Relaxed point defects in SrWO4 (I41/a)

Each is one defect in a periodic cell, named by the atoms that it adds and removes. Nearby atoms may have rearranged, and its site needn't be the most stable one. Unless it was free, the lattice is the bulk crystal's, which may come from another functional.

Ti in place of one Sr atom (O40Sr9TiW10, charge -3, atomic moments summing to 0.9 μB), loosely relaxed in HSE06:
60
Lattice="-8.1479 -2.716 5.9669 -8.1479 -2.716 -5.9669 2.716 -8.1479 5.9669" pbc="T T T"
Ti -7.75 -2.739 -4.143
O -5.927 -2.455 -3.629
O -7.511 -5.777 -2.225
W -8.049 -4.122 -1.72
Sr -5.447 -6.852 -1.389
O -9.63 -4.539 -0.9
O -6.728 -3.462 -0.698
O -7.038 -8.737 -0.607
O -4.019 -4.83 -0.498
O -12.496 -5.78 0.25
O -3.843 -7.51 0.525
O -9.46 -7.446 0.495
O -4.142 -2.123 0.514
O -6.797 -6.065 0.606
O -1.07 -0.736 0.758
W -13.707 -6.751 1.307
Sr -10.911 -4.103 1.427
W -2.747 -1.38 1.414
Sr -10.856 -9.509 1.503
W -8.151 -6.771 1.52
W -2.64 -6.715 1.536
Sr -5.434 -4.059 1.49
O -8.859 -10.825 2.322
O -2.038 -2.813 2.285
O -8.933 -5.434 2.422
O -3.493 -5.43 2.434
O -13.055 -7.981 2.451
O -7.421 -2.703 2.464
O -7.543 -8.023 2.58
O -1.846 -7.975 2.551
O -0.862 -5.545 3.35
O -5.916 -10.591 3.516
O -10.204 -8.097 3.472
O -11.605 -5.5 3.493
O -6.22 -5.507 3.48
O -4.801 -2.64 3.613
O -11.671 -11.13 3.725
O -4.627 -7.852 3.658
Sr -8.047 -9.594 4.435
W -0.09 -6.812 4.353
Sr -2.681 -3.964 4.407
Sr -2.793 -9.48 4.46
W -10.896 -6.794 4.474
Sr -8.175 -4.092 4.474
W -5.45 -6.645 4.638
W -10.899 -12.346 4.784
O -1.316 -7.553 5.421
O -9.582 -6.026 5.403
O -9.58 -11.371 5.508
O -6.654 -7.654 5.532
O -4.032 -5.936 5.517
O -12.29 -13.08 5.737
O -6.528 -5.102 6.096
O -6.734 -10.28 6.536
O -9.544 -8.673 6.462
O -4.141 -8.776 6.56
W -5.455 -9.528 7.506
Sr -8.099 -6.692 7.453
O -6.195 -8.267 8.523
O -7.375 -10.84 9.446

Ti in place of one Sr atom (O40Sr9TiW10, charge -4), loosely relaxed in HSE06:
60
Lattice="-8.1479 -2.716 5.9669 -8.1479 -2.716 -5.9669 2.716 -8.1479 5.9669" pbc="T T T"
Ti -7.737 -2.749 -4.03
O -5.87 -2.452 -3.602
O -7.52 -5.77 -2.212
W -8.023 -4.119 -1.654
Sr -5.444 -6.853 -1.403
O -9.662 -4.529 -0.942
O -7.075 -8.756 -0.581
O -6.677 -3.487 -0.642
O -3.952 -4.806 -0.462
O -12.485 -5.775 0.281
O -3.869 -7.531 0.467
O -9.447 -7.405 0.485
O -6.766 -6.061 0.606
O -4.352 -1.986 0.693
O -0.917 -0.895 0.965
W -13.668 -6.765 1.353
Sr -10.928 -4.105 1.422
W -2.784 -1.396 1.417
Sr -10.82 -9.572 1.456
W -8.142 -6.735 1.516
W -2.657 -6.737 1.478
Sr -5.404 -4.037 1.529
O -8.702 -10.639 2.134
O -2.138 -3 2.086
O -3.503 -5.495 2.434
O -8.918 -5.377 2.385
O -13.035 -7.991 2.512
O -1.865 -7.991 2.486
O -7.449 -2.698 2.482
O -7.548 -7.955 2.62
O -0.811 -5.514 3.3
O -10.24 -8.171 3.408
O -11.559 -5.514 3.503
O -6.23 -5.487 3.503
O -5.839 -10.534 3.634
O -11.663 -11.159 3.697
O -4.636 -7.843 3.662
O -4.858 -2.717 3.68
W -0.124 -6.793 4.338
Sr -2.67 -3.938 4.336
Sr -8.036 -9.619 4.388
W -10.844 -6.843 4.434
Sr -2.775 -9.488 4.497
W -5.458 -6.638 4.647
Sr -8.23 -4.054 4.558
W -10.919 -12.359 4.8
O -1.489 -7.433 5.282
O -9.433 -6.149 5.254
O -9.578 -11.374 5.49
O -6.662 -7.648 5.538
O -4.046 -5.925 5.531
O -12.306 -13.054 5.765
O -6.509 -5.084 6.129
O -9.552 -8.69 6.424
O -4.193 -8.78 6.543
O -6.767 -10.285 6.552
Sr -8.123 -6.645 7.422
W -5.482 -9.53 7.516
O -6.195 -8.255 8.534
O -7.416 -10.83 9.434

V in place of one Sr atom (O40Sr9VW10, charge +3), loosely relaxed in r2SCAN:
60
Lattice="-8.1479 -2.716 5.9669 -8.1479 -2.716 -5.9669 2.716 -8.1479 5.9669" pbc="T T T"
O -9.171 -3.083 -5.141
O -6.361 -2.72 -3.448
O -7.279 -5.279 -2.462
W -8.087 -4.042 -1.462
Sr -5.435 -6.805 -1.378
O -9.42 -4.802 -0.551
O -6.879 -8.634 -0.486
O -3.964 -4.776 -0.46
O -6.826 -3.24 -0.498
O -3.607 -7.55 0.231
O -9.52 -7.528 0.532
O -6.982 -5.898 0.515
O -3.998 -2.028 0.509
O -12.245 -6.162 0.6
W -2.58 -6.707 1.446
W -2.631 -1.293 1.386
W -8.26 -6.69 1.476
Sr -5.428 -3.929 1.524
Sr -10.769 -9.609 1.607
Sr -10.806 -3.971 1.567
V -5.123 -10.238 1.686
W -13.422 -6.835 1.72
O -5.189 -8.683 2.337
O -3.515 -5.456 2.31
O -2.033 -2.592 2.422
O -8.836 -11.023 2.486
O -12.721 -8.269 2.49
O -1.926 -8.005 2.497
O -9.029 -5.449 2.498
O -7.433 -2.676 2.504
O -7.462 -7.874 2.617
O -11.963 -5.701 3.319
O -6.063 -10.926 3.365
O -6.184 -5.514 3.427
O -0.847 -5.496 3.537
O -11.608 -11.001 3.638
O -10.073 -7.985 3.614
W -5.814 -7.214 3.747
O -5.095 -2.667 4.028
O -4.155 -7.232 4.319
Sr -2.769 -4.036 4.419
Sr -8.211 -9.584 4.512
Sr -2.727 -9.318 4.546
W -10.931 -6.682 4.471
W 0.039 -6.731 4.514
Sr -8.028 -4.025 4.496
W -11.016 -12.076 4.907
O -6.713 -7.621 5.206
O -9.456 -11.496 5.527
O -9.781 -5.659 5.45
O -1.054 -7.614 5.656
O -12.392 -12.798 6.067
O -6.645 -10.239 6.413
O -9.38 -8.644 6.531
O -4.075 -8.729 6.631
O -6.533 -4.785 6.638
W -5.425 -9.497 7.507
Sr -8.052 -6.779 7.484
O -6.224 -8.227 8.494
O -7.319 -10.759 9.541

V in place of one Sr atom (O40Sr9VW10, charge +1, atomic moments summing to 1.9 μB), loosely relaxed in r2SCAN:
60
Lattice="-8.1479 -2.716 5.9669 -8.1479 -2.716 -5.9669 2.716 -8.1479 5.9669" pbc="T T T"
O -6.36 -2.482 -3.757
O -7.407 -5.26 -2.578
Sr -5.563 -6.795 -1.49
W -8.212 -4.044 -1.536
O -6.893 -3.285 -0.582
O -3.968 -4.96 -0.464
O -9.471 -4.865 -0.538
O -6.468 -8.925 0.026
O -1.586 -0.578 0.381
O -4.01 -7.709 0.477
O -12.337 -6.123 0.463
O -6.907 -6.009 0.513
O -4.045 -2.172 0.486
O -9.392 -7.631 0.632
V -4.935 -9.283 1.275
W -2.692 -6.799 1.403
Sr -5.469 -4.028 1.449
Sr -10.986 -9.509 1.486
W -13.679 -6.691 1.488
Sr -10.859 -4.035 1.509
W -2.778 -1.373 1.466
W -8.171 -6.718 1.57
O -3.395 -5.515 2.408
O -1.977 -2.662 2.426
O -9.009 -10.991 2.477
O -1.907 -7.969 2.471
O -12.93 -7.929 2.533
O -8.979 -5.389 2.458
O -7.405 -2.621 2.513
O -7.366 -7.814 2.727
O -4.786 -8.248 3.03
O -6.254 -10.935 3.426
O -10.163 -8.045 3.445
O -6.19 -5.456 3.429
O -11.666 -10.936 3.531
O -11.76 -5.518 3.489
O -4.723 -2.649 3.561
O -0.259 -5.457 4.012
W -5.51 -6.944 4.151
Sr -8.157 -9.535 4.399
Sr -2.75 -9.431 4.443
W -10.907 -12.212 4.518
W -10.936 -6.799 4.461
Sr -2.653 -4.158 4.486
Sr -8.132 -4.103 4.49
W 0.264 -6.885 4.932
O -4.118 -6.354 5.089
O -6.644 -7.606 5.353
O -9.619 -6.056 5.416
O -9.633 -11.442 5.507
O -12.206 -12.949 5.578
O -1.257 -7.569 5.583
O -6.728 -10.282 6.462
O -9.519 -8.752 6.454
O -4.102 -8.817 6.459
O -6.703 -4.856 6.458
W -5.424 -9.515 7.432
Sr -8.112 -6.805 7.431
O -6.127 -8.152 8.351
O -7.307 -10.712 9.639

V in place of one Sr atom (O40Sr9VW10, charge -1, atomic moments summing to 3.5 μB), relaxed in r2SCAN:
60
Lattice="-8.1479 -2.716 5.9669 -8.1479 -2.716 -5.9669 2.716 -8.1479 5.9669" pbc="T T T"
O -6.218 -2.706 -3.53
O -7.37 -5.333 -2.516
Sr -5.492 -6.824 -1.477
W -8.16 -4.107 -1.463
O -6.974 -8.719 -0.573
O -9.434 -4.909 -0.475
O -4.017 -4.834 -0.51
O -6.871 -3.294 -0.505
O -4.059 -7.457 0.449
O -12.334 -6.068 0.513
O -6.903 -5.98 0.474
O -4.025 -2.139 0.529
O -1.491 -0.654 0.46
O -9.478 -7.576 0.554
Sr -10.882 -9.523 1.474
V -4.374 -9.192 1.495
W -13.622 -6.804 1.526
W -2.712 -6.821 1.536
W -8.18 -6.748 1.484
Sr -10.871 -4.075 1.506
Sr -5.442 -4.078 1.482
W -2.729 -1.359 1.501
O -8.949 -10.939 2.487
O -12.826 -8.09 2.494
O -8.943 -5.455 2.468
O -3.531 -5.535 2.494
O -1.975 -2.667 2.479
O -7.377 -2.634 2.507
O -1.816 -7.997 2.616
O -7.404 -7.909 2.573
O -4.681 -8.134 3.294
O -0.814 -5.485 3.449
O -11.649 -10.95 3.5
O -6.237 -11.014 3.527
O -10.131 -8.111 3.481
O -11.664 -5.529 3.473
O -6.215 -5.46 3.483
O -4.724 -2.669 3.547
W -5.444 -6.843 4.323
Sr -8.107 -9.505 4.411
W -0.056 -6.807 4.414
W -10.862 -12.202 4.508
Sr -2.708 -9.509 4.501
W -10.883 -6.813 4.456
Sr -2.737 -4.107 4.482
Sr -8.163 -4.031 4.512
O -4.146 -6.15 5.339
O -6.667 -7.59 5.394
O -9.582 -6.061 5.429
O -9.555 -11.436 5.457
O -1.304 -7.569 5.461
O -12.137 -12.884 5.594
O -6.705 -10.304 6.456
O -9.58 -8.792 6.478
O -4.145 -8.778 6.481
O -6.737 -4.851 6.481
Sr -8.17 -6.801 7.435
W -5.44 -9.528 7.458
O -6.209 -8.217 8.405
O -7.329 -10.78 9.425

V in place of one Sr atom (O40Sr9VW10, charge -3, atomic moments summing to 1.7 μB), loosely relaxed in r2SCAN:
60
Lattice="-8.1479 -2.716 5.9669 -8.1479 -2.716 -5.9669 2.716 -8.1479 5.9669" pbc="T T T"
O -6.21 -2.726 -3.504
O -7.37 -5.364 -2.501
Sr -5.474 -6.898 -1.427
W -8.131 -4.154 -1.405
O -7.106 -8.705 -0.675
O -4.034 -4.782 -0.531
O -6.842 -3.289 -0.487
O -9.385 -4.957 -0.393
O -6.969 -5.929 0.413
O -1.473 -0.732 0.403
O -12.373 -6.073 0.541
O -4.051 -2.152 0.535
O -9.589 -7.551 0.551
O -4.276 -7.277 0.61
V -4.028 -9.152 1.309
W -8.26 -6.701 1.42
Sr -10.887 -9.538 1.517
W -13.651 -6.819 1.533
Sr -10.979 -3.956 1.462
W -2.729 -1.357 1.461
Sr -5.411 -4.115 1.559
W -2.774 -6.884 1.656
O -8.89 -10.865 2.369
O -7.48 -7.907 2.444
O -7.381 -2.655 2.429
O -12.85 -8.073 2.524
O -9.002 -5.434 2.456
O -2.02 -2.675 2.47
O -3.747 -5.69 2.77
O -1.675 -7.847 2.869
O -4.548 -8.211 3.231
O -0.863 -5.366 3.442
O -10.148 -8.082 3.462
O -11.64 -5.477 3.487
O -6.303 -5.512 3.45
O -6.241 -11.094 3.582
O -11.53 -10.828 3.721
O -4.884 -2.835 3.764
W -5.294 -6.816 4.18
W -0.173 -6.814 4.306
Sr -8.107 -9.5 4.37
Sr -2.695 -9.51 4.494
W -10.881 -6.789 4.45
Sr -8.092 -3.964 4.48
Sr -2.812 -4.048 4.488
W -10.792 -12.177 4.702
O -9.113 -11.602 5.152
O -6.519 -7.617 5.223
O -9.559 -6.1 5.443
O -4.159 -6.139 5.392
O -1.298 -7.577 5.496
O -12.339 -12.888 5.552
O -6.682 -10.261 6.402
O -9.635 -8.953 6.487
O -4.073 -8.78 6.494
O -6.773 -4.877 6.511
W -5.413 -9.519 7.417
Sr -8.19 -6.849 7.418
O -6.155 -8.177 8.353
O -7.279 -10.72 9.374

V in place of one Sr atom (O40Sr9VW10, charge -2, atomic moments summing to 2.6 μB), loosely relaxed in r2SCAN:
60
Lattice="-8.1479 -2.716 5.9669 -8.1479 -2.716 -5.9669 2.716 -8.1479 5.9669" pbc="T T T"
O -6.174 -2.655 -3.556
O -7.375 -5.328 -2.513
Sr -5.502 -6.864 -1.463
W -8.161 -4.127 -1.43
O -7.048 -8.736 -0.689
O -4.031 -4.802 -0.524
O -6.858 -3.3 -0.502
O -9.435 -4.935 -0.44
O -4.059 -7.382 0.432
O -6.944 -5.969 0.443
O -12.344 -6.08 0.506
O -4.038 -2.145 0.53
O -1.479 -0.7 0.472
O -9.536 -7.562 0.566
Sr -10.888 -9.522 1.473
V -4.188 -9.094 1.483
W -13.629 -6.801 1.535
W -8.228 -6.723 1.463
Sr -5.428 -4.131 1.491
Sr -10.925 -4.017 1.518
W -2.74 -1.368 1.502
W -2.703 -6.864 1.635
O -8.945 -10.935 2.483
O -12.829 -8.074 2.525
O -7.444 -7.896 2.528
O -8.983 -5.438 2.465
O -2.009 -2.693 2.476
O -7.355 -2.64 2.501
O -3.714 -5.688 2.662
O -1.636 -7.85 2.865
O -4.681 -8.198 3.285
O -11.634 -10.945 3.482
O -10.143 -8.122 3.479
O -11.659 -5.51 3.466
O -6.284 -5.445 3.488
O -0.847 -5.383 3.456
O -4.755 -2.691 3.527
O -6.254 -11.052 3.557
W -5.392 -6.814 4.249
W -0.145 -6.831 4.31
Sr -8.097 -9.486 4.415
W -10.891 -6.811 4.44
W -10.842 -12.198 4.49
Sr -2.696 -9.49 4.5
Sr -2.773 -4.114 4.477
Sr -8.162 -4.01 4.511
O -6.617 -7.571 5.321
O -9.455 -11.492 5.358
O -4.158 -6.156 5.369
O -9.582 -6.085 5.423
O -1.276 -7.571 5.506
O -12.119 -12.843 5.601
O -6.67 -10.317 6.43
O -9.531 -8.921 6.512
O -4.117 -8.793 6.489
O -6.76 -4.833 6.504
Sr -8.184 -6.831 7.413
W -5.422 -9.538 7.452
O -6.198 -8.203 8.361
O -7.267 -10.77 9.396

V in place of one Sr atom (O40Sr9VW10, atomic moments summing to 2.7 μB), loosely relaxed in r2SCAN:
60
Lattice="-8.1479 -2.716 5.9669 -8.1479 -2.716 -5.9669 2.716 -8.1479 5.9669" pbc="T T T"
O -6.269 -2.566 -3.664
O -7.383 -5.294 -2.537
Sr -5.502 -6.796 -1.468
W -8.183 -4.066 -1.505
O -9.455 -4.87 -0.515
O -3.976 -4.917 -0.471
O -6.88 -3.283 -0.545
O -6.652 -8.824 -0.201
O -1.506 -0.59 0.439
O -4.007 -7.672 0.481
O -12.316 -6.108 0.478
O -6.886 -5.986 0.508
O -4.013 -2.15 0.483
O -9.393 -7.612 0.576
V -4.997 -9.373 1.272
W -2.711 -6.82 1.431
Sr -10.939 -9.505 1.481
W -13.642 -6.721 1.508
W -8.16 -6.727 1.535
Sr -10.868 -4.047 1.509
Sr -5.444 -4.038 1.467
W -2.744 -1.358 1.472
O -3.432 -5.526 2.427
O -1.967 -2.659 2.439
O -8.973 -10.97 2.483
O -12.88 -7.972 2.54
O -1.924 -8.02 2.48
O -8.973 -5.417 2.452
O -7.389 -2.626 2.507
O -7.389 -7.85 2.677
O -4.782 -8.192 3.186
O -6.201 -5.458 3.441
O -6.228 -10.961 3.458
O -11.65 -10.939 3.505
O -10.148 -8.062 3.46
O -11.711 -5.51 3.494
O -4.699 -2.656 3.533
O -0.503 -5.457 3.77
W -5.489 -6.896 4.248
Sr -8.135 -9.526 4.412
Sr -2.754 -9.448 4.446
W -10.898 -12.224 4.493
W -10.91 -6.798 4.465
Sr -8.146 -4.085 4.493
Sr -2.685 -4.135 4.475
W 0.152 -6.802 4.748
O -4.121 -6.258 5.206
O -6.674 -7.592 5.394
O -9.596 -6.059 5.428
O -12.2 -12.972 5.51
O -9.623 -11.462 5.492
O -1.254 -7.57 5.562
O -6.722 -10.282 6.474
O -9.548 -8.769 6.458
O -4.116 -8.797 6.468
O -6.712 -4.849 6.485
W -5.425 -9.513 7.449
Sr -8.129 -6.812 7.455
O -6.142 -8.172 8.393
O -7.335 -10.719 9.568

V in place of one Sr atom (O40Sr9VW10, charge +2, atomic moments summing to 0.9 μB), loosely relaxed in r2SCAN:
60
Lattice="-8.1479 -2.716 5.9669 -8.1479 -2.716 -5.9669 2.716 -8.1479 5.9669" pbc="T T T"
O -6.353 -2.815 -3.419
O -7.338 -5.346 -2.46
W -8.101 -4.065 -1.486
Sr -5.437 -6.811 -1.391
O -9.428 -4.8 -0.553
O -6.904 -8.634 -0.482
O -3.96 -4.758 -0.473
O -6.839 -3.266 -0.518
O -3.647 -7.523 0.23
O -9.487 -7.53 0.548
O -6.953 -5.904 0.518
O -3.899 -1.991 0.455
O -12.243 -6.157 0.585
O -1.053 -0.403 0.791
W -2.6 -6.716 1.428
W -2.602 -1.269 1.444
W -8.216 -6.706 1.494
Sr -5.418 -3.921 1.509
Sr -10.82 -9.602 1.597
Sr -10.821 -4.006 1.558
W -13.478 -6.836 1.653
V -5.166 -10.17 1.762
O -3.536 -5.471 2.308
O -8.872 -10.981 2.488
O -5.038 -8.622 2.531
O -12.756 -8.212 2.514
O -1.951 -8.012 2.489
O -8.995 -5.456 2.496
O -7.455 -2.704 2.5
O -2.039 -2.6 2.469
O -7.395 -7.874 2.625
O -6.117 -10.949 3.358
O -11.85 -5.629 3.352
O -6.192 -5.512 3.426
O -0.845 -5.482 3.499
O -11.658 -11.029 3.637
O -10.084 -8.03 3.569
W -5.724 -7.178 3.816
O -5.052 -2.689 3.951
Sr -2.78 -4.081 4.43
Sr -8.215 -9.583 4.503
Sr -2.73 -9.323 4.511
O -4.113 -7.04 4.511
W -10.891 -6.705 4.459
W 0.012 -6.718 4.5
Sr -8.043 -4.018 4.518
W -11.024 -12.137 4.876
O -6.683 -7.656 5.22
O -9.671 -5.788 5.438
O -9.494 -11.5 5.54
O -1.144 -7.543 5.604
O -12.336 -12.837 6.023
O -6.662 -10.254 6.418
O -9.395 -8.656 6.513
O -4.068 -8.786 6.621
O -6.536 -4.858 6.562
W -5.434 -9.52 7.503
Sr -8.073 -6.789 7.452
O -6.227 -8.233 8.474
O -7.354 -10.764 9.541

V in place of one Sr atom (O40Sr9VW10, charge +3), loosely relaxed in HSE06:
60
Lattice="-8.1479 -2.716 5.9669 -8.1479 -2.716 -5.9669 2.716 -8.1479 5.9669" pbc="T T T"
O -9.164 -3.075 -5.129
O -6.366 -2.726 -3.466
O -7.286 -5.278 -2.462
W -8.085 -4.037 -1.474
Sr -5.437 -6.803 -1.377
O -9.413 -4.787 -0.565
O -6.88 -8.635 -0.494
O -3.963 -4.763 -0.465
O -6.827 -3.25 -0.508
O -3.612 -7.539 0.242
O -9.513 -7.522 0.54
O -6.98 -5.911 0.521
O -3.972 -2.006 0.518
O -12.247 -6.18 0.599
W -2.584 -6.706 1.449
W -2.619 -1.277 1.404
W -8.255 -6.693 1.477
Sr -5.427 -3.923 1.521
Sr -10.776 -9.611 1.613
Sr -10.8 -3.967 1.568
V -5.114 -10.241 1.685
W -13.427 -6.842 1.71
O -5.19 -8.72 2.326
O -3.509 -5.455 2.312
O -2.032 -2.579 2.429
O -8.831 -11.012 2.493
O -12.732 -8.268 2.483
O -1.934 -8.001 2.492
O -9.017 -5.446 2.482
O -7.441 -2.671 2.498
O -7.452 -7.872 2.612
O -11.952 -5.701 3.32
O -6.055 -10.923 3.359
O -6.179 -5.524 3.429
O -0.841 -5.495 3.546
O -10.081 -7.987 3.615
O -11.607 -11.004 3.658
W -5.826 -7.219 3.743
O -5.118 -2.665 4.044
O -4.173 -7.251 4.307
Sr -2.76 -4.037 4.419
Sr -8.22 -9.586 4.523
Sr -2.714 -9.319 4.55
W -10.93 -6.684 4.467
W 0.035 -6.727 4.519
Sr -8.033 -4.023 4.492
W -11.024 -12.079 4.922
O -6.72 -7.62 5.195
O -9.772 -5.678 5.435
O -9.468 -11.506 5.536
O -1.065 -7.593 5.653
O -12.399 -12.799 6.077
O -6.643 -10.227 6.417
O -9.384 -8.649 6.541
O -4.073 -8.733 6.63
O -6.524 -4.794 6.63
W -5.422 -9.494 7.501
Sr -8.053 -6.785 7.483
O -6.216 -8.227 8.482
O -7.332 -10.756 9.551

V in place of one Sr atom (O40Sr9VW10, charge +2, atomic moments summing to 0.9 μB), loosely relaxed in HSE06:
60
Lattice="-8.1479 -2.716 5.9669 -8.1479 -2.716 -5.9669 2.716 -8.1479 5.9669" pbc="T T T"
O -6.354 -2.822 -3.446
O -7.345 -5.338 -2.464
W -8.099 -4.058 -1.496
Sr -5.439 -6.809 -1.39
O -9.419 -4.783 -0.563
O -6.903 -8.636 -0.483
O -3.962 -4.747 -0.476
O -6.839 -3.275 -0.528
O -3.656 -7.514 0.239
O -6.955 -5.916 0.523
O -3.872 -1.973 0.469
O -9.485 -7.519 0.559
O -12.255 -6.176 0.578
O -1.053 -0.393 0.8
W -2.605 -6.717 1.428
W -8.214 -6.706 1.498
Sr -5.42 -3.921 1.508
W -2.59 -1.255 1.463
Sr -10.823 -9.603 1.604
W -13.495 -6.85 1.629
Sr -10.818 -4.002 1.561
V -5.159 -10.167 1.765
O -3.527 -5.471 2.307
O -8.864 -10.971 2.496
O -5.044 -8.648 2.529
O -12.775 -8.213 2.496
O -1.962 -8.008 2.485
O -8.986 -5.45 2.484
O -7.462 -2.7 2.5
O -2.034 -2.586 2.479
O -7.399 -7.874 2.624
O -6.107 -10.936 3.358
O -11.83 -5.619 3.365
O -6.186 -5.532 3.417
O -0.832 -5.476 3.513
O -10.099 -8.028 3.571
O -11.656 -11.035 3.655
W -5.727 -7.19 3.809
O -5.057 -2.686 3.954
Sr -2.77 -4.08 4.429
Sr -8.224 -9.581 4.511
Sr -2.71 -9.327 4.516
O -4.128 -7.045 4.509
W -10.89 -6.704 4.462
W 0.012 -6.713 4.508
Sr -8.052 -4.019 4.515
W -11.029 -12.145 4.882
O -6.683 -7.665 5.202
O -9.66 -5.808 5.432
O -9.507 -11.509 5.549
O -1.157 -7.522 5.6
O -12.339 -12.844 6.02
O -6.659 -10.242 6.426
O -9.4 -8.663 6.52
O -6.539 -4.877 6.539
O -4.063 -8.794 6.623
W -5.428 -9.518 7.502
Sr -8.074 -6.801 7.453
O -6.213 -8.232 8.465
O -7.365 -10.756 9.552

V in place of one Sr atom (O40Sr9VW10, charge +1, atomic moments summing to 1.9 μB), loosely relaxed in HSE06:
60
Lattice="-8.1479 -2.716 5.9669 -8.1479 -2.716 -5.9669 2.716 -8.1479 5.9669" pbc="T T T"
O -6.361 -2.483 -3.767
O -7.414 -5.261 -2.575
Sr -5.558 -6.791 -1.488
W -8.213 -4.046 -1.538
O -6.9 -3.291 -0.587
O -3.968 -4.952 -0.467
O -9.471 -4.857 -0.547
O -6.47 -8.935 0.024
O -1.584 -0.588 0.389
O -4.007 -7.704 0.491
O -12.344 -6.124 0.467
O -6.91 -6.016 0.517
O -4.043 -2.168 0.494
O -9.391 -7.622 0.634
V -4.933 -9.281 1.268
W -2.685 -6.8 1.409
Sr -5.473 -4.024 1.449
Sr -10.979 -9.514 1.484
W -13.683 -6.688 1.484
Sr -10.849 -4.033 1.511
W -2.776 -1.377 1.467
W -8.17 -6.719 1.569
O -3.386 -5.518 2.407
O -1.982 -2.661 2.421
O -8.997 -10.996 2.474
O -1.908 -7.972 2.47
O -12.94 -7.924 2.526
O -8.975 -5.395 2.451
O -7.414 -2.615 2.507
O -7.374 -7.818 2.718
O -4.793 -8.247 3.026
O -6.249 -10.937 3.432
O -10.172 -8.046 3.449
O -6.184 -5.461 3.424
O -11.659 -10.937 3.538
O -11.754 -5.523 3.495
O -4.737 -2.641 3.569
O -0.259 -5.465 4.017
W -5.507 -6.944 4.141
Sr -8.153 -9.535 4.399
Sr -2.746 -9.435 4.447
W -10.911 -12.209 4.524
W -10.936 -6.802 4.462
Sr -2.658 -4.15 4.489
Sr -8.134 -4.106 4.485
W 0.266 -6.883 4.935
O -4.124 -6.359 5.082
O -6.641 -7.6 5.336
O -9.623 -6.063 5.41
O -9.635 -11.449 5.505
O -12.208 -12.939 5.579
O -1.249 -7.563 5.585
O -6.725 -10.272 6.469
O -9.52 -8.759 6.458
O -4.106 -8.82 6.46
O -6.706 -4.845 6.459
W -5.426 -9.508 7.433
Sr -8.106 -6.804 7.426
O -6.124 -8.153 8.352
O -7.305 -10.712 9.655

V in place of one Sr atom (O40Sr9VW10, atomic moments summing to 2.7 μB), loosely relaxed in HSE06:
60
Lattice="-8.1479 -2.716 5.9669 -8.1479 -2.716 -5.9669 2.716 -8.1479 5.9669" pbc="T T T"
O -6.265 -2.59 -3.657
O -7.389 -5.305 -2.528
Sr -5.482 -6.789 -1.463
W -8.181 -4.065 -1.514
O -9.457 -4.85 -0.529
O -3.984 -4.898 -0.474
O -6.888 -3.293 -0.549
O -6.67 -8.83 -0.222
O -4 -7.668 0.495
O -12.325 -6.101 0.477
O -6.885 -5.997 0.509
O -4.005 -2.141 0.496
O -1.481 -0.616 0.462
O -9.397 -7.593 0.564
V -4.979 -9.38 1.267
W -2.707 -6.826 1.447
Sr -10.914 -9.511 1.479
W -13.642 -6.727 1.496
W -8.159 -6.733 1.527
Sr -10.856 -4.047 1.51
Sr -5.449 -4.039 1.467
W -2.73 -1.363 1.479
O -3.429 -5.536 2.432
O -8.964 -5.427 2.442
O -1.973 -2.662 2.448
O -8.946 -10.968 2.479
O -12.889 -7.977 2.521
O -1.926 -8.029 2.484
O -7.402 -2.621 2.496
O -7.411 -7.877 2.648
O -4.786 -8.177 3.213
O -6.196 -5.466 3.436
O -6.219 -10.958 3.461
O -11.634 -10.939 3.511
O -10.161 -8.065 3.466
O -11.697 -5.515 3.501
O -4.713 -2.646 3.532
O -0.534 -5.469 3.746
W -5.482 -6.882 4.264
Sr -8.124 -9.521 4.409
W -10.895 -12.221 4.498
Sr -2.75 -9.461 4.452
W -10.909 -6.802 4.468
Sr -8.15 -4.084 4.491
Sr -2.695 -4.125 4.475
W 0.139 -6.794 4.725
O -4.137 -6.234 5.232
O -6.682 -7.577 5.381
O -9.598 -6.069 5.424
O -12.199 -12.962 5.501
O -9.617 -11.473 5.488
O -1.246 -7.557 5.555
O -6.724 -10.263 6.487
O -9.558 -8.783 6.462
O -4.125 -8.791 6.47
O -6.718 -4.835 6.481
W -5.428 -9.502 7.452
Sr -8.129 -6.809 7.452
O -6.145 -8.177 8.406
O -7.338 -10.722 9.58

V in place of one Sr atom (O40Sr9VW10, charge -1, atomic moments summing to 3.5 μB), loosely relaxed in HSE06:
60
Lattice="-8.1479 -2.716 5.9669 -8.1479 -2.716 -5.9669 2.716 -8.1479 5.9669" pbc="T T T"
O -6.215 -2.738 -3.501
O -7.387 -5.337 -2.509
Sr -5.504 -6.825 -1.474
W -8.164 -4.107 -1.463
O -6.977 -8.73 -0.582
O -9.443 -4.897 -0.483
O -4.025 -4.81 -0.527
O -6.877 -3.307 -0.505
O -4.08 -7.42 0.431
O -12.346 -6.079 0.511
O -6.916 -5.99 0.481
O -4.023 -2.133 0.532
O -1.497 -0.672 0.457
O -9.484 -7.565 0.56
Sr -10.874 -9.521 1.474
V -4.321 -9.168 1.485
W -13.622 -6.796 1.522
W -2.721 -6.841 1.536
W -8.189 -6.748 1.489
Sr -10.867 -4.055 1.511
Sr -5.434 -4.095 1.481
W -2.73 -1.362 1.5
O -8.942 -10.944 2.483
O -12.85 -8.077 2.487
O -3.53 -5.561 2.509
O -8.944 -5.454 2.465
O -1.985 -2.67 2.471
O -7.376 -2.629 2.503
O -1.802 -7.997 2.633
O -7.424 -7.909 2.571
O -4.681 -8.132 3.316
O -6.236 -11.017 3.537
O -11.636 -10.949 3.497
O -10.148 -8.108 3.482
O -11.65 -5.527 3.468
O -6.211 -5.467 3.488
O -0.794 -5.471 3.465
O -4.723 -2.665 3.545
W -5.439 -6.837 4.328
Sr -8.108 -9.506 4.411
W -0.057 -6.807 4.411
W -10.858 -12.201 4.497
Sr -2.699 -9.508 4.505
W -10.884 -6.809 4.453
Sr -2.729 -4.112 4.47
Sr -8.168 -4.028 4.51
O -4.158 -6.144 5.349
O -9.554 -11.457 5.448
O -6.666 -7.575 5.385
O -9.582 -6.073 5.426
O -1.302 -7.559 5.46
O -12.121 -12.883 5.581
O -6.696 -10.289 6.463
O -9.585 -8.829 6.475
O -4.141 -8.776 6.481
O -6.727 -4.837 6.486
Sr -8.181 -6.818 7.434
W -5.429 -9.524 7.457
O -6.196 -8.216 8.396
O -7.33 -10.778 9.433
